Relaxed structures: amorphous Co66Fe20B14

A learned potential made each cell by melting and quenching, and DFT then relaxed it at 0 K.

A cell of the glass, with its volume free (14 B, 66 Co and 20 Fe atoms), relaxed in r2SCAN:
100
Lattice="10.1187 0 0 0 10.1187 0 0 0 10.1187" pbc="T T T"
Fe 4.843 0.629 0.032
Co 3.223 3.332 0.015
Fe 8.263 2.189 0.329
Co 9.071 4.677 0.418
B 3.828 5.387 0.438
B 7.016 4.326 0.542
Fe 2.824 7.194 0.487
Co 5.758 2.657 0.729
Co 5.313 7.009 0.671
B 5.648 9.007 0.947
Co 1.362 9.231 0.989
B 3.123 0.52 1.241
Fe 9.563 6.922 1.314
Co 7.635 8.309 1.291
Co 6.901 0.494 1.356
Co 1.425 1.491 1.424
B 1.511 3.564 1.377
Co 9.342 0.222 1.477
Co 3.809 8.84 1.72
Co 9.76 2.9 1.93
Co 5.187 4.741 1.859
Co 7.343 5.914 1.854
Co 2.644 5.023 1.987
Fe 3.445 2.539 2.238
Co 7.393 3.596 2.373
Co 1.569 7.182 2.435
B 8.273 1.625 2.548
Co 4.857 0.719 2.585
Co 0.045 5.117 2.728
B 5.455 2.901 2.875
Co 5.897 8.484 2.939
Co 3.941 6.804 3.082
Co 10.078 8.726 3.07
Fe 2.211 9.988 3.151
Co 8.138 7.371 3.419
Co 0.024 1.094 3.543
Co 1.448 3.266 3.516
Co 7.97 9.793 3.538
Co 6.024 6.131 3.805
B 4.108 9.05 3.784
Co 6.764 1.748 3.857
Fe 4.08 4.353 3.897
Co 8.832 3 4.129
Co 8.342 5.239 4.245
Co 2.106 5.543 4.281
Co 0.197 6.856 4.533
Fe 4.42 1.994 4.623
Co 6.268 3.929 4.734
Fe 2.382 7.869 4.699
B 6.842 8.293 4.727
Co 2.102 1.478 4.832
Co 5.716 10.096 4.877
Co 0.55 9.665 5.203
Co 0.3 4.451 5.338
Co 4.936 7.873 5.308
Co 8.738 8.361 5.486
Co 2.57 3.648 5.642
Co 3.392 9.846 5.599
Co 8.235 0.887 5.652
Fe 0.104 2.154 5.845
Fe 6.921 6.427 5.929
B 4.633 3.522 6.046
Co 4.084 5.742 5.969
Fe 8.068 3.737 6.323
Co 9.252 6.067 6.415
Co 6.272 2.011 6.463
Co 6.854 9.189 6.694
Co 0.663 7.868 6.795
Co 3.533 1.774 6.922
Fe 3.149 7.839 7.046
Co 1.358 0.601 7.102
Co 1.64 5.581 7.05
Co 5.89 4.597 7.166
Fe 9.252 9.737 7.496
Co 5.017 0.019 7.596
Co 1.467 2.995 7.626
B 3.054 9.858 7.689
Fe 3.531 4.063 7.84
B 7.834 5.456 7.767
Co 5.589 7.26 7.82
Co 8.119 7.625 7.795
Co 9.074 1.969 7.935
Co 9.729 4.272 8.009
Co 5.144 2.482 8.534
B 1.785 6.957 8.585
Fe 7.058 0.944 8.711
Co 3.695 6.181 8.655
Co 7.403 3.657 8.758
Fe 9.796 6.433 8.78
Co 1.556 8.932 8.75
Co 4.099 8.679 9.216
Fe 2.576 1.067 9.327
Co 6.652 8.809 9.275
Co 0.133 0.685 9.496
Co 5.418 4.798 9.504
Co 7.37 6.24 9.609
Co 9.215 8.641 9.719
Fe 0.545 2.944 9.77
Fe 1.504 5.179 9.903
B 0.889 7.51 10.053

A cell of the glass, with its volume free (14 B, 66 Co and 20 Fe atoms), relaxed in r2SCAN:
100
Lattice="10.1304 0 0 0 10.1304 0 0 0 10.1304" pbc="T T T"
Co 8.641 6.604 0.196
Fe 7.893 1.936 0.433
Co 0.725 4.987 0.482
Fe 4.744 6.64 0.474
Co 4.141 2.51 0.674
Co 8.263 4.338 0.69
Co 1.519 9.399 0.697
Co 2.456 6.825 0.902
Co 3.946 8.801 1.089
Co 9.228 8.828 1.144
Co 5.765 0.529 1.192
Co 6.641 8.281 1.204
B 7.803 0.091 1.423
Fe 9.835 1.052 1.546
B 9.62 3.204 1.533
B 4.598 4.666 1.633
Fe 6.596 5.739 1.706
Co 1.542 2.819 1.839
Fe 3.19 0.762 1.938
Co 6.109 3.143 1.873
Co 0.509 7.134 2.036
Fe 2.487 5.045 2.43
Co 8.311 7.07 2.544
Co 0.011 4.879 2.747
Co 4.096 6.719 2.761
Fe 7.713 1.733 2.927
Fe 2.324 8.506 2.904
Co 3.866 3.117 2.975
Co 4.979 9.026 3.003
Co 1.172 0.378 3.206
Co 7.924 4.243 3.218
Co 7.449 9.36 3.239
Co 5.403 1.07 3.504
Co 5.404 4.932 3.58
B 2.303 2.01 3.663
Fe 10.007 2.685 3.664
Co 6.222 7.179 3.706
B 9.676 6.504 3.851
Co 9.903 8.536 4.011
Co 3.372 0.31 4.428
Co 9.25 0.617 4.365
Co 6.096 2.943 4.43
Co 1.698 3.868 4.436
Fe 1.532 6.62 4.423
Co 3.809 7.916 4.78
Co 3.463 5.362 4.862
Fe 8.086 7.245 5.08
Co 8.292 2.913 5.236
Co 5.894 9.141 5.22
B 8.103 9.259 5.157
Co 3.715 2.688 5.315
Co 9.498 5.148 5.299
Co 1.328 1.521 5.38
Co 7.079 4.983 5.369
Fe 1.629 9.14 5.513
Fe 7.173 0.924 5.613
B 5.077 4.271 5.635
B 4.915 1.032 5.653
Fe 5.407 6.435 5.893
B 9.482 1.543 6.118
B 4.087 9.544 6.123
Co 1.504 5.206 6.428
B 2.206 2.925 6.64
Co 0.149 3.335 6.57
Co 9.563 9.687 6.568
Fe 0.233 7.257 6.746
Co 5.762 2.627 6.791
Co 2.724 7.294 6.765
Co 3.014 0.945 6.953
Co 3.629 4.499 7.111
Co 7.309 8.716 7.089
Co 8.016 6.381 7.238
Co 8.194 3.985 7.321
Co 4.973 8.121 7.29
Co 5.519 0.373 7.551
Co 0.743 1.419 7.726
Fe 6.034 4.742 7.681
B 3.44 9.328 7.728
Fe 8.08 1.633 7.903
Co 1.388 9.307 8.068
Co 3.848 2.592 8.391
Fe 9.853 5.306 8.431
Co 4.371 6.191 8.405
Co 1.619 3.674 8.46
Co 9.026 8.272 8.547
Co 2.013 6.009 8.626
B 7.668 5.19 9.027
B 7.42 3.436 9.121
Co 6.637 6.976 9.088
Co 3.064 8.067 9.165
Co 5.938 1.987 9.294
Co 9.771 0.302 9.41
Co 9.764 2.864 9.429
Co 5.339 8.912 9.389
Fe 7.443 9.804 9.443
Co 3.677 0.424 9.484
Co 0.647 7.491 9.721
Co 1.787 1.714 9.905
Co 5.726 4.491 9.966
Fe 3.136 4.464 10.093

A cell of the glass, with its volume free (14 B, 66 Co and 20 Fe atoms), relaxed in r2SCAN:
100
Lattice="10.1178 0 0 0 10.1178 0 0 0 10.1178" pbc="T T T"
Co 1.506 6.219 0.104
Co 8.478 2.386 0.213
Co 9.379 4.815 0.332
B 5.839 5.522 0.394
Co 1.63 3.901 0.75
B 6.555 2.58 0.862
Co 0.534 1.286 0.95
Co 2.46 9.97 1.063
Co 8.871 9.948 1.199
B 3.579 3.271 1.366
B 10 3.161 1.507
Co 4.757 6.781 1.457
Co 9.565 7.401 1.454
Co 6.328 9.274 1.464
Co 5.446 4.052 1.64
B 7.639 7.845 1.575
Co 4.709 1.547 1.796
Co 7.241 5.844 1.915
Co 2.008 7.592 1.971
B 0.64 9.251 1.96
Co 7.182 1.208 2.089
B 9.112 1.77 2.238
Fe 7.973 3.609 2.168
Co 4.204 9.067 2.232
Co 2.977 5.259 2.319
Fe 2.061 2.191 2.457
Fe 0.24 5.204 2.483
Co 6.239 7.685 3.329
Fe 8.154 9.187 3.253
Co 0.113 0.531 3.377
Co 3.891 3.367 3.498
Co 5.346 5.406 3.537
Co 2.233 9.568 3.577
Co 6.137 2.619 3.669
Co 8.715 6.553 3.671
Co 3.802 7.172 3.749
Co 9.785 3.015 3.828
Fe 0.249 8.266 3.839
Fe 5.939 10.112 3.866
Co 3.892 1.091 4.021
Co 1.584 6.37 4.099
Co 8.102 1.374 4.207
Co 7.539 4.525 4.196
Co 1.702 4.006 4.255
B 4.074 9.101 4.293
B 3.462 5.139 4.597
Fe 1.6 1.624 4.906
B 9.211 9.861 5.047
Fe 9.575 5.011 5.341
Co 6.712 6.356 5.336
Co 8.145 8.099 5.338
Co 5.414 4.083 5.401
Co 5.418 8.425 5.606
Co 7.818 2.945 5.841
Fe 2.731 7.841 5.761
Fe 5.539 1.725 5.862
Fe 0.995 9.59 5.891
Co 7.294 0.063 6.029
Fe 3.28 3.063 5.96
Co 0.24 7.181 5.961
Fe 3.518 0.092 6.084
Fe 1.999 5.327 6.244
Fe 4.54 6.086 6.283
Co 9.462 1.245 6.456
Co 0.6 3.278 6.464
Co 8.505 6.508 7.145
Fe 6.867 4.847 7.204
Co 1.744 1.49 7.383
Co 9.15 8.937 7.351
Co 6.762 7.948 7.509
Co 4.117 8.072 7.677
Co 5.466 10.001 7.738
Co 4.733 4.026 7.827
Co 4.091 1.717 7.852
Co 8.744 3.401 7.928
Co 1.424 7.793 7.88
B 0.727 9.864 7.941
Co 6.747 2.109 7.953
Co 0.403 5.172 7.995
B 7.518 10.099 7.999
Co 2.918 6.085 8.248
Co 2.449 3.756 8.254
Co 2.766 9.775 8.488
B 8.486 5.245 8.694
Co 5.306 6.191 8.692
Co 9.196 0.779 8.829
Co 0.476 2.824 9.108
Co 9.683 6.993 9.146
B 1.143 0.8 9.257
Co 6.919 4.132 9.595
Co 5.632 8.344 9.599
Fe 8.096 8.724 9.558
Co 6.795 0.695 9.844
Co 5.004 2.611 9.752
Co 7.443 6.55 9.81
Fe 2.741 1.966 9.926
Fe 0.663 8.922 9.944
Co 4.462 0.173 10.002
Co 3.275 7.861 10.002
Fe 3.776 4.868 10.077

A cell of the glass, with its volume free (14 B, 66 Co and 20 Fe atoms), relaxed in r2SCAN:
100
Lattice="10.1456 0 0 0 10.1456 0 0 0 10.1456" pbc="T T T"
Fe 0.643 2.575 0.088
Fe 6.888 2.651 0.073
Co 3.876 4.993 0.069
Co 6.406 4.966 0.39
Co 6.11 9.094 0.807
Co 4.713 3.02 1.023
Co 2.683 1.259 1.1
Co 0.581 8.212 1.059
Co 8.79 1.884 1.203
Co 0.382 4.886 1.163
Fe 3.315 8.913 1.215
Co 2.356 3.615 1.347
Co 8.687 6.5 1.255
B 6.939 0.784 1.435
Fe 4.998 6.771 1.384
Fe 2.374 6.24 1.552
Fe 8.657 9.667 1.552
Co 4.923 0.726 1.881
Co 8.123 4.115 2.115
Co 0.782 0.373 2.154
B 6.948 5.828 2.245
B 3.719 4.709 2.313
Co 7.188 7.831 2.437
Co 0.284 2.904 2.483
Fe 6.587 2.371 2.691
Co 5.603 4.555 2.879
Co 0.44 6.645 2.884
B 9.797 4.794 3.032
Co 1.964 8.303 3.075
Co 4.75 8.653 3.11
Co 3.743 2.696 3.156
Co 9.366 8.589 3.35
Co 7.054 9.931 3.346
Fe 3.037 0.361 3.442
Co 1.73 4.618 3.465
Fe 9.083 1.371 3.608
Co 3.757 6.34 3.601
Co 8.403 6.063 3.851
Fe 6.067 6.695 4.073
Co 5.251 0.836 4.224
Fe 1.566 2.279 4.375
B 7.161 1.516 4.505
Fe 0.855 9.987 4.487
Co 9.349 3.693 4.643
B 0.101 5.6 4.611
Co 5.623 3.005 4.848
B 5.179 5.049 4.797
B 3.608 1.882 5.015
Fe 3.357 4.134 5.143
Co 2.949 8.549 5.096
Co 2.014 6.309 5.209
Co 0.1 7.622 5.245
Co 7.752 7.995 5.183
Co 7.155 4.646 5.354
Co 8.825 10.023 5.395
Co 5.388 8.527 5.463
B 4.19 0.039 5.577
Fe 0.98 4.369 6.049
Co 4.218 6.511 6.024
Fe 6.602 0.202 6.13
Co 0.115 1.77 6.201
Co 7.912 2.252 6.153
Co 2.444 0.588 6.254
Co 8.993 5.646 6.439
Co 4.572 1.838 6.735
Co 6.666 6.565 6.745
Co 0.742 9.276 6.743
B 6.186 2.935 6.819
B 9.225 3.607 6.848
Co 5.047 4.502 6.764
Co 2.435 2.865 6.905
Co 0.946 6.572 7.321
B 5.064 7.812 7.353
Co 8.903 7.833 7.376
Fe 2.885 7.948 7.391
Co 4.493 9.783 7.554
Co 8.877 0.123 7.709
Co 2.865 5.171 7.823
Co 7.375 4.137 7.888
B 3.21 1.207 8.075
Co 6.6 1.44 8.096
Co 1.096 1.311 8.232
Fe 6.758 8.792 8.23
Co 0.585 4.059 8.336
Co 8.933 2.301 8.594
Fe 5.127 6.091 8.607
Co 5.121 3.413 8.793
Co 0.678 8.481 8.839
Fe 7.742 6.288 8.955
Co 2.871 2.863 9.261
Co 2.556 9.828 9.277
Co 0.047 6.248 9.413
Co 4.624 8.301 9.416
Fe 4.793 0.881 9.625
Co 2.536 7.051 9.56
Co 7.651 0.364 9.748
B 1.866 4.864 9.79
Co 8.644 8.318 9.77
Co 8.753 4.262 9.929
Co 10.115 0.258 9.955
